Relaxed point defects in LiMnP3O9 (P212121)

Each is one defect in a periodic cell, named by the atoms that it adds and removes. Nearby atoms may have rearranged, and its site needn't be the most stable one. Unless it was free, the lattice is the bulk crystal's, which may come from another functional.

One interstitial H atom (HLi4Mn4O36P12, net moment 1 μB), relaxed in r2SCAN+U with the lattice free:
57
Lattice="8.4917 -0.0001 -0.0222 -0.0001 8.6659 -0.0296 -0.023 -0.0299 8.775" pbc="T T T"
O 1.895 3.108 0.437
P 2.508 1.63 0.567
O 5.131 5.413 0.703
O 7.205 3.167 0.756
Li 7.186 5.502 0.981
O 3.137 6.958 1.029
O 0.768 5.25 1.171
O 1.598 0.804 1.415
O 3.869 1.924 1.368
Mn 1.061 7.396 1.4
P 3.998 5.862 1.563
O 7.382 7.606 1.551
P 1.604 4.114 1.655
O 3.078 4.623 2.001
O 5.398 0.291 2.306
P 6.853 8.44 2.677
P 4.466 1.507 2.784
O 1.087 3.31 2.807
Mn 7.405 3.068 2.921
O 6.835 5.147 2.966
O 4.558 6.273 2.997
O 7.693 0.911 3.179
O 5.329 2.611 3.304
Li 1.285 1.115 3.393
O 1.288 7.482 3.561
O 3.364 1.028 3.665
P 5.922 5.983 3.8
O 6.514 7.471 3.915
O 2.245 5.507 4.764
P 1.654 6.994 4.915
O 7.614 3.233 5.076
O 5.57 5.515 5.164
O 1.109 1.678 5.406
Li 5.554 3.149 5.351
O 3.465 3.417 5.538
O 0.304 6.681 5.731
O 2.573 7.824 5.747
Mn 3.158 1.237 5.82
O 5.311 1.021 5.977
P 0.247 2.767 5.955
P 2.606 4.545 6.001
O 1.165 4 6.416
O 7.295 8.33 6.664
P 5.849 0.193 7.104
O 3.117 5.409 7.113
P 8.223 7.106 7.134
O 5.986 3.506 7.297
Mn 5.291 5.556 7.324
O 8.196 2.316 7.365
O 5.004 7.736 7.571
O 7.364 6.015 7.68
Li 2.908 7.496 7.732
O 2.833 1.11 7.982
O 0.848 7.581 8.02
P 6.846 2.652 8.168
H 4.014 3.451 8.205
O 6.21 1.185 8.319
